Relaxed point defects in AsS (Pbcn)

Each is one defect in a periodic cell, named by the atoms that it adds and removes. Nearby atoms may have rearranged, and its site needn't be the most stable one. Unless it was free, the lattice is the bulk crystal's, which may come from another functional.

One S vacancy (As64S63), loosely relaxed in r2SCAN+rVV10:
127
Lattice="7.4805 -10.3446 0 -7.4805 -10.3446 0 0 0 -18.466" pbc="T T T"
As 1.018 -16.62 -17.831
As -4.759 -11.454 -17.841
As 2.72 -11.454 -17.843
As 1.021 -6.281 -17.845
S 0.843 -14.377 -17.672
S -4.585 -9.212 -17.669
S 2.897 -9.213 -17.668
S 0.848 -4.04 -17.68
S -2.749 -14.322 -17.533
S 6.48 -9.151 -17.514
S -1.002 -9.148 -17.508
S -2.719 -3.973 -17.521
As -2.785 -16.456 -16.776
As -2.755 -6.109 -16.767
As -0.974 -11.279 -16.74
As 6.509 -11.28 -16.742
S 2.882 -16.206 -15.427
S -6.609 -11.037 -15.399
S 0.868 -11.039 -15.395
S 2.849 -5.867 -15.435
S -1.024 -16.376 -15.285
S -1.007 -6.036 -15.257
S -2.728 -11.204 -15.242
S 4.756 -11.202 -15.244
As -4.68 -14.052 -14.758
As 2.839 -14.042 -14.768
As 0.904 -19.221 -14.728
As -0.973 -14.201 -14.693
As -2.786 -9.027 -14.652
As 4.7 -9.025 -14.651
As 0.909 -8.875 -14.729
As -0.97 -3.872 -14.627
As 0.958 -14.184 -13.092
As -0.914 -19.234 -12.952
As -2.85 -14.083 -12.997
As -4.704 -9.034 -13.042
As 2.786 -9.03 -13.04
As -0.913 -8.878 -12.958
As 0.958 -3.873 -13.032
As 4.618 -14.072 -12.95
S 0.988 -16.374 -12.54
S -2.892 -16.256 -12.381
S -4.751 -11.204 -12.437
S 2.73 -11.204 -12.45
S 1.007 -6.049 -12.444
S 6.615 -11.056 -12.298
S -0.87 -11.035 -12.281
S -2.884 -5.903 -12.312
As 2.721 -16.508 -11.03
As 2.798 -6.131 -10.983
As -6.512 -11.288 -10.945
As 0.981 -11.27 -10.938
S -0.909 -14.173 -10.181
S -6.504 -9.15 -10.182
S 1.021 -9.132 -10.193
S 2.768 -4.005 -10.188
S 2.604 -14.441 -10.147
S -2.917 -9.171 -10.014
S 4.614 -9.219 -10.021
S -0.845 -4.055 -10.021
As -0.778 -16.355 -9.872
As 4.753 -11.464 -9.844
As -2.726 -11.41 -9.834
As -1.03 -6.293 -9.814
As 0.797 -14.652 -8.719
As -4.789 -9.205 -8.611
As 2.739 -9.226 -8.62
As 1.036 -4.069 -8.632
S 2.879 -11.473 -8.446
S -4.594 -11.44 -8.421
S 0.843 -6.304 -8.418
S -2.485 -16.652 -8.305
S 6.472 -11.556 -8.272
S -0.999 -11.492 -8.273
S -2.767 -6.367 -8.265
As -2.697 -14.556 -7.467
As -0.977 -9.37 -7.496
As 6.517 -9.421 -7.517
As -2.825 -4.241 -7.481
S -6.612 -9.673 -6.159
S 0.869 -9.621 -6.159
S 2.912 -4.511 -6.198
S 2.831 -14.823 -6.134
S -2.737 -9.466 -6.005
S 4.76 -9.491 -6.016
S -1.036 -4.311 -6.013
S -0.977 -14.641 -5.939
As 0.916 -11.792 -5.521
As 2.865 -6.668 -5.511
As -4.66 -6.634 -5.461
As 0.915 -1.489 -5.493
As -0.917 -16.826 -5.381
As 4.701 -11.665 -5.425
As -2.78 -11.646 -5.429
As -0.966 -6.485 -5.421
As -4.689 -11.667 -3.807
As 2.782 -11.664 -3.818
As 0.973 -6.496 -3.829
As 0.972 -16.828 -3.747
As -0.904 -11.813 -3.744
As -2.82 -6.65 -3.704
As 4.664 -6.658 -3.716
As -0.91 -1.483 -3.727
S 1.017 -14.65 -3.175
S -4.756 -9.491 -3.216
S 2.731 -9.49 -3.214
S 1.027 -4.322 -3.24
S -2.865 -14.833 -3.069
S -0.87 -9.654 -3.061
S 6.608 -9.664 -3.061
S -2.876 -4.482 -3.06
As 2.782 -14.57 -1.691
As -6.511 -9.415 -1.719
As 0.973 -9.41 -1.72
As 2.77 -4.243 -1.728
S 2.734 -6.372 -0.959
S 2.744 -16.704 -0.93
S -6.476 -11.544 -0.949
S 1.001 -11.539 -0.948
S -0.848 -16.65 -0.784
S -2.895 -11.474 -0.791
S 4.583 -11.477 -0.793
S -0.84 -6.306 -0.805
As -1.018 -14.408 -0.629
As -2.72 -9.233 -0.616
As 4.76 -9.237 -0.619
As -1.013 -4.066 -0.638

One S vacancy (As64S63, charge -2), relaxed in r2SCAN+rVV10:
127
Lattice="7.4805 -10.3446 0 -7.4805 -10.3446 0 0 0 -18.466" pbc="T T T"
As 1.029 -16.675 -17.913
As 1.033 -6.336 -17.911
S 0.859 -14.434 -17.763
As -4.781 -11.502 -17.793
As 2.704 -11.488 -17.79
S 0.857 -4.097 -17.737
S -2.73 -14.4 -17.613
S -4.604 -9.265 -17.567
S 2.895 -9.252 -17.57
S -2.721 -4.047 -17.606
S -1.034 -9.201 -17.365
S 6.484 -9.221 -17.382
As -2.761 -16.543 -16.884
As -2.766 -6.188 -16.871
As 6.476 -11.361 -16.605
As -1.017 -11.34 -16.593
S 2.862 -16.294 -15.541
S 2.874 -5.976 -15.536
S -0.982 -16.488 -15.42
S -1.025 -6.128 -15.363
S -6.65 -11.168 -15.253
S 0.835 -11.101 -15.277
S -2.767 -11.284 -15.097
S 4.722 -11.258 -15.128
As 2.816 -14.127 -14.887
As -0.954 -14.317 -14.799
As -4.654 -14.164 -14.836
As -0.958 -3.959 -14.741
As 0.882 -8.939 -14.576
As 0.865 -19.391 -14.443
As -2.881 -9.13 -14.411
As 4.71 -9.096 -14.447
As 0.951 -14.263 -13.191
As -2.808 -14.225 -13.091
As 4.619 -14.132 -13.094
As 0.962 -3.967 -13.121
As 2.762 -9.103 -12.887
As -0.942 -8.959 -12.789
As -4.775 -9.249 -12.747
As 6.534 -9.094 -12.666
S 0.985 -16.432 -12.576
S -2.868 -16.391 -12.47
S 1.015 -6.149 -12.539
S -2.896 -5.948 -12.453
S 2.718 -11.271 -12.285
S -4.817 -11.419 -12.124
S -0.857 -11.106 -12.128
S 6.546 -11.246 -12.021
As 2.77 -16.52 -11.095
As 2.765 -6.196 -11.005
As 0.994 -11.311 -10.717
S 2.847 -3.973 -10.576
As -6.444 -11.354 -10.351
S -0.831 -3.968 -10.365
S 2.611 -14.416 -10.267
S -0.95 -14.048 -10.299
S 0.995 -9.149 -10.087
As -0.828 -16.236 -9.958
As 4.843 -11.4 -9.966
S 4.614 -9.158 -9.985
S -2.912 -9.034 -9.98
As -0.857 -6.249 -9.852
As -2.799 -11.265 -9.846
S 1.001 -18.872 -9.635
As 1.059 -3.464 -9.243
As 0.776 -14.578 -8.874
S 0.926 -6.232 -8.603
As 2.737 -9.252 -8.524
S -2.55 -16.543 -8.378
S 2.875 -11.469 -8.401
S -4.699 -11.287 -8.428
As -4.749 -8.903 -8.391
S 6.514 -11.432 -8.275
S -2.685 -6.261 -8.311
S -1.078 -11.43 -8.207
As 6.56 -9.26 -7.568
As -2.75 -4.153 -7.564
As -2.746 -14.46 -7.525
As -0.991 -9.305 -7.476
S 2.876 -14.716 -6.218
S 2.902 -4.384 -6.226
S -6.638 -9.513 -6.078
S 0.851 -9.537 -6.106
S -0.989 -4.225 -6.065
S -0.977 -14.561 -6.026
S 4.753 -9.417 -6.001
S -2.713 -9.412 -5.906
As 2.863 -6.561 -5.642
As -4.636 -6.538 -5.598
As -0.908 -16.751 -5.503
As 0.905 -11.722 -5.542
As 4.693 -11.582 -5.45
As -0.918 -6.407 -5.546
As 0.908 -1.359 -5.527
As -2.787 -11.595 -5.4
As 0.992 -16.806 -3.879
As 4.671 -6.648 -3.85
As 0.996 -6.474 -3.936
As -4.719 -11.633 -3.805
As 2.772 -11.645 -3.838
As -2.795 -6.619 -3.842
As -0.914 -1.458 -3.758
As -0.896 -11.815 -3.737
S 1.042 -4.316 -3.279
S 1.031 -14.644 -3.24
S 2.723 -9.489 -3.164
S -2.854 -14.843 -3.119
S -4.765 -9.476 -3.143
S -2.851 -4.472 -3.121
S -0.879 -9.672 -2.992
S 6.592 -9.666 -2.994
As 2.799 -14.601 -1.755
As 2.785 -4.268 -1.771
As -6.526 -9.434 -1.665
As 0.972 -9.436 -1.679
S 2.754 -16.747 -1.031
S 2.742 -6.412 -1.034
S -0.832 -16.701 -0.891
S -6.492 -11.567 -0.903
S 0.993 -11.561 -0.895
S -0.827 -6.356 -0.89
As -1.006 -14.463 -0.723
S -2.913 -11.499 -0.727
S 4.568 -11.498 -0.731
As -0.999 -4.12 -0.711
As -2.723 -9.261 -0.488
As 4.778 -9.264 -0.49

One S vacancy (As64S63, charge -1, atomic moments summing to 0.5 μB), loosely relaxed in r2SCAN+rVV10:
127
Lattice="7.4805 -10.3446 0 -7.4805 -10.3446 0 0 0 -18.466" pbc="T T T"
As 1.016 -16.671 -17.931
As 1.014 -6.324 -17.932
As -4.797 -11.495 -17.819
As 2.673 -11.491 -17.818
S 0.834 -14.434 -17.726
S 0.831 -4.086 -17.732
S -2.749 -14.388 -17.562
S -4.621 -9.257 -17.579
S 2.86 -9.256 -17.57
S -2.755 -4.042 -17.566
S -1.024 -9.203 -17.361
S 6.459 -9.216 -17.376
As -2.78 -16.522 -16.801
As -2.785 -6.175 -16.805
As 6.444 -11.361 -16.613
As -1.031 -11.341 -16.589
S 2.859 -16.285 -15.463
S 2.854 -5.943 -15.472
S -1.013 -16.459 -15.325
S -6.671 -11.144 -15.27
S -1.017 -6.11 -15.331
S 0.798 -11.128 -15.231
S 4.697 -11.252 -15.132
S -2.794 -11.237 -15.116
As -4.67 -14.126 -14.803
As 2.819 -14.125 -14.781
As -0.955 -14.288 -14.711
As -0.967 -3.942 -14.71
As 0.834 -19.343 -14.544
As -2.879 -9.051 -14.52
As 4.603 -9.071 -14.537
As 0.837 -8.974 -14.519
As 0.951 -14.253 -13.077
As 0.946 -3.907 -13.093
As -2.838 -14.127 -13.039
As 4.646 -14.135 -13.016
As -4.773 -9.146 -12.864
As 2.728 -9.145 -12.847
As 6.463 -8.953 -12.809
As -1.016 -8.95 -12.792
S 1.022 -16.437 -12.494
S 0.998 -6.083 -12.491
S -2.89 -16.287 -12.383
S -2.872 -5.952 -12.336
S -4.656 -11.297 -12.19
S 2.798 -11.307 -12.219
S -0.881 -11.099 -12.1
S 6.576 -11.072 -12.079
As 2.752 -16.515 -10.969
As 2.773 -6.148 -11
As 1.311 -11.389 -10.35
S 2.76 -14.324 -10.29
As -2.333 -11.346 -10.267
As -6.011 -11.175 -10.289
S 2.757 -3.995 -10.294
As 5.093 -11.241 -10.25
S -0.811 -14.313 -10.141
S -2.881 -9.146 -10.1
S 4.66 -9.046 -10.057
S -0.839 -4.001 -10.118
S 1.086 -9.081 -10.047
As -0.952 -16.636 -9.887
As -1.02 -6.245 -9.888
As -4.824 -9.401 -8.873
As 1.033 -14.268 -8.782
As 1.034 -4.006 -8.727
As 2.823 -9.124 -8.558
S 0.861 -16.652 -8.55
S -4.616 -11.566 -8.45
S 2.777 -11.401 -8.499
S 0.856 -6.243 -8.487
S -0.939 -11.432 -8.358
S -2.705 -16.648 -8.325
S 6.562 -11.389 -8.343
S -2.746 -6.293 -8.319
As -2.728 -14.51 -7.609
As -2.775 -4.145 -7.588
As -0.97 -9.303 -7.539
As 6.542 -9.302 -7.5
S 2.878 -14.725 -6.223
S 2.895 -4.383 -6.247
S -0.99 -14.582 -6.083
S -6.654 -9.527 -6.07
S 0.806 -9.494 -6.101
S -1.016 -4.225 -6.077
S -2.756 -9.416 -6.049
S 4.733 -9.436 -6.041
As -4.653 -6.554 -5.615
As 2.835 -6.548 -5.61
As -0.946 -16.761 -5.521
As 0.883 -11.687 -5.549
As -0.956 -6.405 -5.52
As 0.886 -1.369 -5.516
As -2.801 -11.583 -5.447
As 4.68 -11.61 -5.45
As 0.963 -16.802 -3.907
As 0.961 -6.446 -3.909
As -0.927 -11.768 -3.755
As -4.717 -11.619 -3.821
As 2.749 -11.619 -3.842
As -2.833 -6.61 -3.838
As 4.653 -6.607 -3.836
As -0.939 -1.436 -3.737
S 1.004 -14.639 -3.261
S 1.005 -4.285 -3.26
S -4.774 -9.46 -3.168
S 2.701 -9.461 -3.181
S -2.875 -14.802 -3.115
S -2.882 -4.462 -3.113
S -0.91 -9.631 -3.006
S 6.561 -9.641 -2.996
As 2.758 -14.586 -1.768
As 2.763 -4.239 -1.769
As -6.535 -9.418 -1.691
As 0.946 -9.411 -1.695
S 2.729 -16.732 -1.038
S 2.731 -6.383 -1.038
S -0.853 -16.689 -0.875
S -6.506 -11.552 -0.933
S 0.969 -11.546 -0.938
S -0.854 -6.343 -0.877
As -1.036 -14.45 -0.671
S -2.923 -11.488 -0.735
S 4.539 -11.492 -0.741
As -1.04 -4.105 -0.674
As -2.726 -9.252 -0.475
As 4.75 -9.257 -0.478

One S vacancy (As64S63), relaxed in HSE06:
127
Lattice="7.4805 -10.3446 0 -7.4805 -10.3446 0 0 0 -18.466" pbc="T T T"
As 1.014 -16.618 -17.857
As -4.755 -11.454 -17.869
As 2.723 -11.455 -17.871
As 1.019 -6.279 -17.877
S 0.833 -14.39 -17.674
S -4.572 -9.228 -17.669
S 2.911 -9.229 -17.669
S 0.84 -4.052 -17.685
S -2.729 -14.333 -17.53
S -1.019 -9.16 -17.501
S 6.464 -9.162 -17.507
S -2.703 -3.986 -17.518
As -2.776 -16.444 -16.756
As -0.982 -11.269 -16.718
As 6.501 -11.269 -16.721
As -2.749 -6.097 -16.745
S 2.892 -16.196 -15.434
S -6.624 -11.021 -15.407
S 0.854 -11.022 -15.403
S 2.864 -5.853 -15.444
S -1.035 -16.367 -15.276
S -2.716 -11.195 -15.232
S 4.768 -11.194 -15.235
S -1.023 -6.026 -15.246
As -4.673 -14.058 -14.752
As 2.848 -14.052 -14.757
As 0.898 -19.223 -14.724
As -0.984 -14.206 -14.682
As 0.902 -8.877 -14.726
As -2.778 -9.034 -14.639
As 4.706 -9.034 -14.639
As -0.98 -3.878 -14.615
As 0.958 -14.19 -13.104
As -0.907 -19.236 -12.954
As -2.856 -14.089 -12.997
As -4.709 -9.036 -13.05
As 2.778 -9.034 -13.049
As -0.905 -8.876 -12.96
As 0.961 -3.881 -13.043
As 4.616 -14.081 -12.948
S 1.005 -16.361 -12.544
S 2.715 -11.192 -12.453
S -2.913 -16.248 -12.376
S -4.763 -11.19 -12.438
S 1.016 -6.04 -12.449
S -0.855 -11.015 -12.271
S 6.624 -11.041 -12.288
S -2.897 -5.895 -12.295
As 2.716 -16.501 -11.047
As -6.507 -11.279 -10.966
As 0.986 -11.258 -10.955
As 2.785 -6.122 -11.003
S 2.582 -14.455 -10.151
S -0.906 -14.162 -10.186
S -6.486 -9.166 -10.186
S 1.036 -9.142 -10.195
S 2.749 -4.018 -10.194
S -2.926 -9.18 -10.013
S 4.597 -9.232 -10.018
S -0.829 -4.07 -10.02
As -0.771 -16.331 -9.849
As 4.751 -11.459 -9.818
As -2.729 -11.405 -9.81
As -1.024 -6.294 -9.792
As 0.78 -14.65 -8.751
As 1.034 -4.074 -8.656
As -4.781 -9.215 -8.64
As 2.74 -9.228 -8.645
S 2.894 -11.456 -8.446
S -4.579 -11.433 -8.424
S 0.83 -6.295 -8.417
S -2.452 -16.638 -8.293
S -1.016 -11.471 -8.269
S 6.455 -11.548 -8.267
S -2.743 -6.36 -8.258
As -0.986 -9.373 -7.476
As 6.505 -9.436 -7.498
As -2.809 -4.253 -7.47
As -2.692 -14.57 -7.448
S -6.625 -9.686 -6.175
S 0.855 -9.633 -6.17
S 2.922 -4.527 -6.208
S 2.853 -14.847 -6.146
S -2.723 -9.473 -5.994
S 4.77 -9.503 -6.01
S -1.05 -4.317 -6.007
S -0.994 -14.655 -5.927
As 0.906 -11.787 -5.518
As 2.866 -6.666 -5.511
As -4.647 -6.638 -5.455
As 0.91 -1.484 -5.493
As -0.933 -16.826 -5.363
As 4.705 -11.661 -5.413
As -2.773 -11.639 -5.417
As -0.973 -6.477 -5.417
As 0.978 -16.826 -3.761
As -4.697 -11.657 -3.82
As 2.771 -11.654 -3.83
As 0.976 -6.489 -3.847
As -0.897 -11.808 -3.747
As 4.653 -6.656 -3.721
As -2.824 -6.643 -3.71
As -0.903 -1.478 -3.733
S 1.041 -4.331 -3.251
S 1.031 -14.664 -3.182
S -4.769 -9.497 -3.225
S 2.717 -9.496 -3.225
S -2.878 -14.851 -3.06
S -0.855 -9.668 -3.053
S 6.624 -9.678 -3.053
S -2.883 -4.494 -3.047
As 2.763 -4.254 -1.75
As 2.777 -14.585 -1.711
As -6.502 -9.425 -1.739
As 0.981 -9.422 -1.742
S -6.459 -11.533 -0.956
S 1.018 -11.528 -0.955
S 2.719 -6.363 -0.968
S 2.728 -16.696 -0.933
S -0.834 -16.639 -0.784
S -2.907 -11.46 -0.791
S 4.572 -11.463 -0.792
S -0.829 -6.294 -0.805
As -1.012 -14.412 -0.604
As -2.722 -9.235 -0.588
As 4.759 -9.237 -0.591
As -1.007 -4.068 -0.611

One S vacancy (As64S63, charge -2), loosely relaxed in HSE06:
127
Lattice="7.4805 -10.3446 0 -7.4805 -10.3446 0 0 0 -18.466" pbc="T T T"
As 1.023 -16.69 -17.976
As 1.023 -6.359 -17.985
S 0.842 -14.465 -17.773
As -4.774 -11.522 -17.818
As 2.721 -11.497 -17.796
S 0.836 -4.137 -17.749
S -2.718 -14.428 -17.616
S -4.598 -9.301 -17.557
S -2.718 -4.076 -17.605
S 2.925 -9.277 -17.549
S 6.483 -9.254 -17.366
S -1.058 -9.217 -17.348
As -2.753 -16.545 -16.856
As -2.774 -6.191 -16.839
As 6.486 -11.375 -16.587
As -1.014 -11.337 -16.583
S 2.859 -16.294 -15.551
S 2.892 -5.973 -15.546
S -0.991 -16.489 -15.415
S -1.052 -6.13 -15.353
S -6.643 -11.174 -15.272
S 0.839 -11.09 -15.304
S -2.742 -11.301 -15.092
S 4.751 -11.285 -15.117
As 2.819 -14.146 -14.878
As -0.954 -14.333 -14.792
As -4.649 -14.177 -14.841
As -0.967 -3.974 -14.736
As 0.889 -8.946 -14.599
As 0.868 -19.421 -14.44
As -2.871 -9.159 -14.419
As 4.759 -9.145 -14.422
As 0.957 -14.29 -13.204
As -2.817 -14.23 -13.11
As 4.614 -14.143 -13.105
As 0.969 -3.986 -13.14
As 2.772 -9.118 -12.92
As -4.765 -9.289 -12.763
As -0.927 -8.968 -12.827
As 6.568 -9.171 -12.658
S 0.996 -16.435 -12.559
S 1.034 -6.154 -12.559
S -2.885 -16.377 -12.467
S -2.927 -5.936 -12.451
S 2.708 -11.268 -12.314
S -0.847 -11.105 -12.174
S -4.836 -11.452 -12.148
S 6.59 -11.336 -12.06
As 2.763 -16.515 -11.09
As 2.763 -6.155 -11.035
As 0.97 -11.296 -10.818
S 2.834 -3.941 -10.654
As -6.525 -11.307 -10.531
S -0.842 -3.975 -10.459
S 2.582 -14.415 -10.289
S -0.938 -14.028 -10.311
S 0.99 -9.16 -10.128
S 4.574 -9.209 -9.978
S -2.933 -9.05 -9.952
As -0.793 -16.206 -9.946
As -0.823 -6.214 -9.862
As 4.755 -11.435 -9.755
As -2.827 -11.262 -9.698
S 1.019 -18.784 -9.556
As 1.027 -3.365 -9.387
As 0.765 -14.535 -8.896
As 2.706 -9.186 -8.593
S 0.936 -6.163 -8.617
S -2.497 -16.495 -8.369
S -4.675 -11.266 -8.357
As -4.737 -8.906 -8.375
S 2.879 -11.406 -8.329
S -2.663 -6.226 -8.341
S 6.482 -11.433 -8.199
S -1.071 -11.394 -8.142
As -2.76 -4.153 -7.558
As -2.709 -14.438 -7.504
As 6.53 -9.283 -7.479
As -0.996 -9.285 -7.412
S 2.879 -14.72 -6.238
S 2.937 -4.361 -6.237
S -6.651 -9.526 -6.055
S 0.858 -9.53 -6.095
S -1.025 -4.209 -6.067
S -0.98 -14.558 -6
S 4.768 -9.415 -5.939
S -2.678 -9.388 -5.841
As 2.869 -6.524 -5.673
As -4.631 -6.527 -5.617
As -0.94 -6.381 -5.569
As -0.922 -16.738 -5.498
As 0.906 -11.695 -5.502
As 0.901 -1.355 -5.496
As -2.772 -11.566 -5.374
As 4.702 -11.576 -5.398
As 0.993 -6.46 -3.988
As 0.997 -16.798 -3.908
As -2.805 -6.624 -3.875
As 4.651 -6.643 -3.876
As -4.716 -11.621 -3.8
As 2.77 -11.631 -3.812
As -0.887 -11.799 -3.72
As -0.904 -1.454 -3.73
S 1.044 -14.654 -3.259
S 1.049 -4.321 -3.314
S -2.869 -14.86 -3.123
S -4.776 -9.483 -3.126
S 2.717 -9.492 -3.137
S -2.87 -4.497 -3.129
S -0.855 -9.677 -2.959
S 6.608 -9.679 -2.964
As 2.791 -14.615 -1.791
As 2.77 -4.285 -1.819
As -6.518 -9.452 -1.661
As 0.985 -9.444 -1.666
S 2.739 -16.743 -1.055
S 2.722 -6.409 -1.072
S -0.82 -16.694 -0.915
S -6.471 -11.57 -0.907
S 1.018 -11.549 -0.878
S -0.824 -6.35 -0.915
As -1.008 -14.473 -0.695
S -2.919 -11.492 -0.721
S 4.564 -11.493 -0.719
As -1.008 -4.13 -0.679
As -2.736 -9.269 -0.451
As 4.788 -9.276 -0.447

Ge in place of one As atom (As63GeS64, charge +1), relaxed in r2SCAN+rVV10:
128
Lattice="7.4808 -10.3428 0 -7.4808 -10.3428 0 0 0 -18.4633" pbc="T T T"
As -4.76 -11.466 -17.871
As 2.696 -11.445 -17.861
As 1.038 -6.264 -17.867
Ge 1.041 -16.645 -17.735
S -4.59 -9.228 -17.662
S 2.901 -9.204 -17.66
S 0.837 -14.307 -17.642
S 0.826 -4.032 -17.646
S -2.708 -14.328 -17.456
S 6.478 -9.179 -17.503
S -1.013 -9.15 -17.502
S -2.751 -4 -17.487
As -2.752 -16.477 -16.767
As -0.977 -11.295 -16.776
As 6.495 -11.313 -16.758
As -2.769 -6.148 -16.762
S 2.88 -16.293 -15.385
S -6.617 -11.095 -15.416
S 0.867 -11.081 -15.423
S 2.88 -5.939 -15.41
S -2.727 -11.246 -15.265
S 4.746 -11.246 -15.253
S -1.009 -6.083 -15.259
S -0.999 -16.429 -15.242
As 0.911 -19.275 -14.762
As -4.647 -14.117 -14.781
As 2.812 -14.124 -14.774
As 0.91 -8.921 -14.757
As -0.936 -14.25 -14.698
As -2.787 -9.074 -14.674
As 4.694 -9.069 -14.672
As -0.958 -3.906 -14.693
As 0.957 -14.249 -13.065
As -4.698 -9.066 -13.064
As 2.78 -9.06 -13.061
As 0.956 -3.885 -13.082
As -0.912 -19.256 -12.986
As -2.823 -14.087 -13.013
As 4.652 -14.092 -13.001
As -0.913 -8.911 -12.986
S 1.015 -16.415 -12.458
S -4.751 -11.232 -12.452
S 2.727 -11.229 -12.454
S 1.015 -6.056 -12.488
S -2.87 -16.24 -12.322
S -0.869 -11.067 -12.304
S 6.613 -11.069 -12.305
S -2.869 -5.9 -12.306
As 2.769 -16.472 -10.964
As -6.509 -11.286 -10.958
As 0.971 -11.288 -10.957
As 2.766 -6.124 -10.991
S 2.737 -14.33 -10.214
S -6.475 -9.152 -10.201
S 1.003 -9.154 -10.201
S 2.732 -3.982 -10.234
S -0.832 -4.039 -10.055
S -0.833 -14.386 -10.041
S -2.901 -9.208 -10.037
S 4.58 -9.205 -10.037
As -2.718 -11.449 -9.854
As 4.762 -11.446 -9.853
As -1.028 -16.625 -9.818
As -1.039 -6.277 -9.833
As 1.03 -14.407 -8.629
As -4.765 -9.242 -8.616
As 2.716 -9.24 -8.619
As 1.031 -4.075 -8.641
S 0.835 -16.646 -8.409
S -4.583 -11.482 -8.438
S 2.899 -11.48 -8.437
S 0.829 -6.31 -8.424
S -1.008 -11.534 -8.273
S 6.474 -11.532 -8.274
S -2.736 -16.702 -8.236
S -2.734 -6.363 -8.239
As -2.767 -14.559 -7.485
As -0.978 -9.4 -7.514
As 6.508 -9.399 -7.514
As -2.765 -4.223 -7.47
S -6.613 -9.622 -6.171
S 0.866 -9.619 -6.174
S 2.859 -4.451 -6.164
S 2.875 -14.793 -6.134
S -1.013 -14.616 -5.991
S -2.737 -9.458 -6.023
S 4.751 -9.456 -6.021
S -1.009 -4.296 -5.984
As 0.912 -11.775 -5.489
As 2.829 -6.599 -5.459
As 0.91 -1.436 -5.485
As -0.949 -16.781 -5.371
As -2.786 -11.625 -5.409
As 4.694 -11.625 -5.409
As -4.657 -6.6 -5.422
As -0.961 -6.466 -5.378
As -4.699 -11.606 -3.796
As 2.781 -11.616 -3.796
As 0.951 -6.441 -3.773
As 0.945 -16.764 -3.73
As -0.909 -11.759 -3.716
As -2.828 -6.548 -3.66
As 4.664 -6.541 -3.678
As -0.914 -1.409 -3.715
S 1.03 -14.591 -3.181
S -4.753 -9.432 -3.204
S 2.73 -9.436 -3.222
S 0.989 -4.26 -3.208
S -2.908 -14.705 -3.118
S -0.87 -9.591 -3.068
S 6.612 -9.59 -3.058
S -2.866 -4.381 -3.05
As -6.508 -9.378 -1.699
As 0.976 -9.365 -1.724
As 2.771 -4.174 -1.734
As 2.777 -14.588 -1.64
S 2.753 -16.737 -1
S -6.482 -11.528 -0.978
S 0.986 -11.499 -0.971
S 2.754 -6.321 -0.986
S -0.866 -16.696 -0.795
S -2.894 -11.48 -0.821
S 4.565 -11.479 -0.822
S -0.837 -6.303 -0.816
As -0.959 -14.479 -0.576
As -2.729 -9.238 -0.624
As 4.763 -9.241 -0.621
As -1.038 -4.066 -0.622
